Relaxed structures from a DFT study of Al(N(CH3)2)Br2 adsorbed on Al-terminated Al3Ti(110)

They can include metastable forms and reference structures, such as a clean host or a free molecule. Learned potentials proposed many of the starting structures, and made any amorphous part.

A slab (Al67Br2C2H6NTi18), relaxed in rev-vdW-DF2 with the first 48 atoms held:
96
Lattice="10.842 0 0 -2.7105 12.9145 0 0 0 25" pbc="T T F"
Al 1.355 2.152 6
Al 4.066 2.152 6
Al 6.776 2.152 6
Al 9.487 2.152 6
Al -1.355 6.457 6
Al 1.355 6.457 6
Al 4.066 6.457 6
Al 6.776 6.457 6
Al -1.355 10.762 6
Al 1.355 10.762 6
Al 4.066 10.762 6
Al 6.776 10.762 6
Al 0 0 7.355
Ti 2.711 0 7.355
Al 5.421 0 7.355
Ti 8.132 0 7.355
Ti 0 4.305 7.355
Al 2.71 4.305 7.355
Ti 5.421 4.305 7.355
Al 8.132 4.305 7.355
Al 0 8.61 7.355
Ti 2.711 8.61 7.355
Al 5.421 8.61 7.355
Ti 8.131 8.61 7.355
Al 1.355 2.152 8.71
Al 4.066 2.152 8.71
Al 6.776 2.152 8.71
Al 9.487 2.152 8.71
Al -1.355 6.457 8.71
Al 1.355 6.457 8.71
Al 4.066 6.457 8.71
Al 6.776 6.457 8.71
Al -1.355 10.762 8.71
Al 1.355 10.762 8.71
Al 4.066 10.762 8.71
Al 6.776 10.762 8.71
Ti 0 0 10.066
Al 2.711 0 10.066
Ti 5.421 0 10.066
Al 8.132 0 10.066
Al 0 4.305 10.066
Ti 2.71 4.305 10.066
Al 5.421 4.305 10.066
Ti 8.132 4.305 10.066
Ti 0 8.61 10.066
Al 2.711 8.61 10.066
Ti 5.421 8.61 10.066
Al 8.131 8.61 10.066
Al 9.482 2.149 11.424
Al 1.353 2.152 11.385
Al 4.064 2.156 11.406
Al 6.774 2.154 11.38
Al -1.352 6.454 11.412
Al 1.361 6.454 11.41
Al 4.072 6.461 11.409
Al 6.78 6.458 11.413
Al -1.359 10.76 11.375
Al 1.353 10.759 11.402
Al 4.063 10.764 11.369
Al 6.77 10.768 11.449
Ti 8.106 0.005 12.801
Ti 0.01 4.293 12.778
Ti 5.422 4.303 12.785
Ti 2.715 8.615 12.78
Ti 8.145 8.614 12.789
Ti -0.01 12.913 12.765
Al 5.386 0.002 12.901
Al 2.718 4.314 12.963
Al 8.137 4.271 12.989
Al 0.013 8.584 12.959
Al 5.435 8.648 13.001
Al 8.121 12.902 12.962
Al 6.732 2.128 14.009
Al 1.376 2.156 14.021
Al -1.314 10.735 13.996
Al 4.016 10.781 13.976
Al 4.055 2.141 14.064
Al -1.351 6.444 14.067
Al 1.36 6.45 14.068
Al 4.075 6.459 14.062
Al 6.786 6.465 14.066
Al 1.35 10.77 14.058
Al 9.505 2.158 14.168
Al 6.826 10.76 14.227
Al 5.442 12.809 15.558
N 6.628 11.315 16.151
H -2.416 12.455 16.256
H 5.015 9.951 16.49
Br 9.309 1.917 16.69
C 7.895 11.677 16.822
H 8.551 10.79 16.905
H 6.62 9.364 17.008
C 5.968 10.254 16.951
Br 3.548 12.728 16.979
H 7.701 12.061 17.838
H 5.752 10.611 17.971

A slab (Al67Br2C2H6NTi18), relaxed in rev-vdW-DF2 with the first 48 atoms held:
96
Lattice="10.842 0 0 -2.7105 12.9145 0 0 0 25" pbc="T T F"
Al 1.355 2.152 6
Al 4.066 2.152 6
Al 6.776 2.152 6
Al 9.487 2.152 6
Al -1.355 6.457 6
Al 1.355 6.457 6
Al 4.066 6.457 6
Al 6.776 6.457 6
Al -1.355 10.762 6
Al 1.355 10.762 6
Al 4.066 10.762 6
Al 6.776 10.762 6
Al 0 0 7.355
Ti 2.711 0 7.355
Al 5.421 0 7.355
Ti 8.132 0 7.355
Ti 0 4.305 7.355
Al 2.71 4.305 7.355
Ti 5.421 4.305 7.355
Al 8.132 4.305 7.355
Al 0 8.61 7.355
Ti 2.711 8.61 7.355
Al 5.421 8.61 7.355
Ti 8.131 8.61 7.355
Al 1.355 2.152 8.71
Al 4.066 2.152 8.71
Al 6.776 2.152 8.71
Al 9.487 2.152 8.71
Al -1.355 6.457 8.71
Al 1.355 6.457 8.71
Al 4.066 6.457 8.71
Al 6.776 6.457 8.71
Al -1.355 10.762 8.71
Al 1.355 10.762 8.71
Al 4.066 10.762 8.71
Al 6.776 10.762 8.71
Ti 0 0 10.066
Al 2.711 0 10.066
Ti 5.421 0 10.066
Al 8.132 0 10.066
Al 0 4.305 10.066
Ti 2.71 4.305 10.066
Al 5.421 4.305 10.066
Ti 8.132 4.305 10.066
Ti 0 8.61 10.066
Al 2.711 8.61 10.066
Ti 5.421 8.61 10.066
Al 8.131 8.61 10.066
Al 6.774 2.149 11.402
Al 4.062 2.151 11.376
Al 9.484 2.155 11.369
Al 1.35 6.454 11.423
Al 4.064 6.457 11.386
Al 6.774 6.461 11.406
Al 9.484 6.46 11.38
Al -1.352 10.763 11.413
Al 1.358 10.759 11.412
Al 4.071 10.759 11.41
Al 6.782 10.767 11.409
Al 1.349 2.158 11.45
Ti 2.723 0.005 12.79
Ti 8.136 0.006 12.78
Ti -0.027 4.31 12.801
Ti 5.41 4.304 12.765
Ti 2.721 8.598 12.778
Ti 8.132 8.608 12.785
Al 8.095 4.307 12.901
Al 0.013 0.04 13.002
Al 2.698 4.293 12.963
Al 0.005 8.577 12.987
Al 5.428 8.619 12.963
Al 2.723 12.889 12.96
Al 4.106 2.126 13.998
Al 9.436 2.172 13.976
Al 9.442 6.434 14.008
Al 4.086 6.461 14.021
Al 6.77 2.161 14.058
Al 6.765 6.446 14.063
Al 1.359 10.749 14.067
Al -1.346 10.77 14.066
Al 4.07 10.755 14.067
Al 6.785 10.764 14.061
Al 1.403 2.154 14.231
Al 1.373 6.463 14.167
Al 0.015 4.205 15.559
N 1.202 2.713 16.156
H 3.001 3.851 16.259
H 10.43 1.351 16.495
Br 1.172 6.23 16.69
C 2.466 3.079 16.829
H 3.121 2.192 16.922
H 1.192 0.766 17.02
C 0.539 1.656 16.958
Br 8.963 4.126 16.979
H 2.268 3.472 17.841
H 0.32 2.016 17.976

A slab (Al67Br2C2H6NTi18), relaxed in rev-vdW-DF2 with the first 48 atoms held:
96
Lattice="10.842 0 0 -2.7105 12.9145 0 0 0 25" pbc="T T F"
Al 1.355 2.152 6
Al 4.066 2.152 6
Al 6.776 2.152 6
Al 9.487 2.152 6
Al -1.355 6.457 6
Al 1.355 6.457 6
Al 4.066 6.457 6
Al 6.776 6.457 6
Al -1.355 10.762 6
Al 1.355 10.762 6
Al 4.066 10.762 6
Al 6.776 10.762 6
Al 0 0 7.355
Ti 2.711 0 7.355
Al 5.421 0 7.355
Ti 8.132 0 7.355
Ti 0 4.305 7.355
Al 2.71 4.305 7.355
Ti 5.421 4.305 7.355
Al 8.132 4.305 7.355
Al 0 8.61 7.355
Ti 2.711 8.61 7.355
Al 5.421 8.61 7.355
Ti 8.131 8.61 7.355
Al 1.355 2.152 8.71
Al 4.066 2.152 8.71
Al 6.776 2.152 8.71
Al 9.487 2.152 8.71
Al -1.355 6.457 8.71
Al 1.355 6.457 8.71
Al 4.066 6.457 8.71
Al 6.776 6.457 8.71
Al -1.355 10.762 8.71
Al 1.355 10.762 8.71
Al 4.066 10.762 8.71
Al 6.776 10.762 8.71
Ti 0 0 10.066
Al 2.711 0 10.066
Ti 5.421 0 10.066
Al 8.132 0 10.066
Al 0 4.305 10.066
Ti 2.71 4.305 10.066
Al 5.421 4.305 10.066
Ti 8.132 4.305 10.066
Ti 0 8.61 10.066
Al 2.711 8.61 10.066
Ti 5.421 8.61 10.066
Al 8.131 8.61 10.066
Al 6.777 2.146 11.42
Al 1.357 2.153 11.38
Al 4.068 2.151 11.447
Al 9.493 2.157 11.384
Al -1.353 6.463 11.409
Al 1.358 6.46 11.414
Al 4.068 6.458 11.412
Al 6.776 6.46 11.409
Al -1.351 10.761 11.41
Al 1.357 10.77 11.384
Al 4.066 10.765 11.406
Al 6.777 10.764 11.406
Ti 5.437 12.907 12.749
Ti 2.703 0.002 12.762
Ti 0.009 4.311 12.774
Ti 5.43 4.317 12.769
Ti 2.709 8.635 12.788
Ti 8.13 8.616 12.783
Al 5.417 0.022 12.917
Al 8.131 12.9 12.946
Al 2.732 4.284 13.013
Al 8.139 4.321 12.961
Al -0.004 8.604 12.967
Al 5.416 8.63 12.995
Al 1.332 2.139 14.001
Al 9.507 2.162 14.027
Al 1.336 10.776 14.03
Al 6.824 2.187 14.05
Al -1.351 6.461 14.069
Al 1.362 6.471 14.068
Al 4.066 6.469 14.064
Al 6.778 6.461 14.063
Al -1.358 10.771 14.063
Al 4.053 10.827 14.123
Al 6.775 10.778 14.064
Al 4.042 2.103 14.271
Al 5.996 1.332 16.347
N 4.15 1.966 16.297
H 4.816 3.991 16.444
H 3.132 0.104 16.467
H 3.051 3.765 16.626
Br 3.281 11.869 16.741
H 2.123 1.537 16.803
C 3.13 1.099 16.93
C 4.04 3.336 16.869
H 3.327 0.998 18.011
H 4.162 3.311 17.963
Br 7.16 2.276 18.105

A slab (Al67Br2C2H6NTi18), relaxed in rev-vdW-DF2 with the first 48 atoms held:
96
Lattice="10.842 0 0 -2.7105 12.9145 0 0 0 25" pbc="T T F"
Al 1.355 2.152 6
Al 4.066 2.152 6
Al 6.776 2.152 6
Al 9.487 2.152 6
Al -1.355 6.457 6
Al 1.355 6.457 6
Al 4.066 6.457 6
Al 6.776 6.457 6
Al -1.355 10.762 6
Al 1.355 10.762 6
Al 4.066 10.762 6
Al 6.776 10.762 6
Al 0 0 7.355
Ti 2.711 0 7.355
Al 5.421 0 7.355
Ti 8.132 0 7.355
Ti 0 4.305 7.355
Al 2.71 4.305 7.355
Ti 5.421 4.305 7.355
Al 8.132 4.305 7.355
Al 0 8.61 7.355
Ti 2.711 8.61 7.355
Al 5.421 8.61 7.355
Ti 8.131 8.61 7.355
Al 1.355 2.152 8.71
Al 4.066 2.152 8.71
Al 6.776 2.152 8.71
Al 9.487 2.152 8.71
Al -1.355 6.457 8.71
Al 1.355 6.457 8.71
Al 4.066 6.457 8.71
Al 6.776 6.457 8.71
Al -1.355 10.762 8.71
Al 1.355 10.762 8.71
Al 4.066 10.762 8.71
Al 6.776 10.762 8.71
Ti 0 0 10.066
Al 2.711 0 10.066
Ti 5.421 0 10.066
Al 8.132 0 10.066
Al 0 4.305 10.066
Ti 2.71 4.305 10.066
Al 5.421 4.305 10.066
Ti 8.132 4.305 10.066
Ti 0 8.61 10.066
Al 2.711 8.61 10.066
Ti 5.421 8.61 10.066
Al 8.131 8.61 10.066
Al 9.489 2.148 11.401
Al 1.359 2.151 11.377
Al 6.779 2.154 11.366
Al -1.354 6.461 11.408
Al 1.357 6.457 11.383
Al 4.071 6.453 11.422
Al 6.779 6.459 11.383
Al -1.359 10.763 11.412
Al 1.352 10.767 11.412
Al 4.061 10.762 11.411
Al 6.771 10.755 11.409
Al 4.072 2.158 11.451
Ti 2.697 0.01 12.788
Ti 8.127 0 12.781
Ti 0.011 4.303 12.766
Ti 5.447 4.31 12.801
Ti 2.701 8.602 12.778
Ti 8.131 8.603 12.784
Al 8.168 4.31 12.902
Al 5.408 0.035 13.005
Al 2.722 4.289 12.962
Al -0.006 8.621 12.965
Al 5.415 8.573 12.986
Al 8.118 12.891 12.956
Al 1.314 2.126 13.999
Al 6.826 2.172 13.972
Al 6.823 6.433 14.012
Al 1.335 6.462 14.02
Al 9.491 2.161 14.055
Al -1.344 6.447 14.066
Al 4.055 10.749 14.063
Al -1.359 10.762 14.068
Al 1.353 10.767 14.066
Al 6.766 10.756 14.065
Al 4.017 2.148 14.231
Al 4.048 6.46 14.165
Al 5.402 4.199 15.559
N 4.223 2.701 16.155
H 2.421 3.833 16.272
H 5.844 1.344 16.482
Br 4.239 6.219 16.689
C 2.959 3.058 16.834
C 4.893 1.643 16.949
H 2.308 2.168 16.921
H 4.245 0.75 17.009
Br 7.297 4.128 16.979
H 3.158 3.443 17.849
H 5.113 1.999 17.968
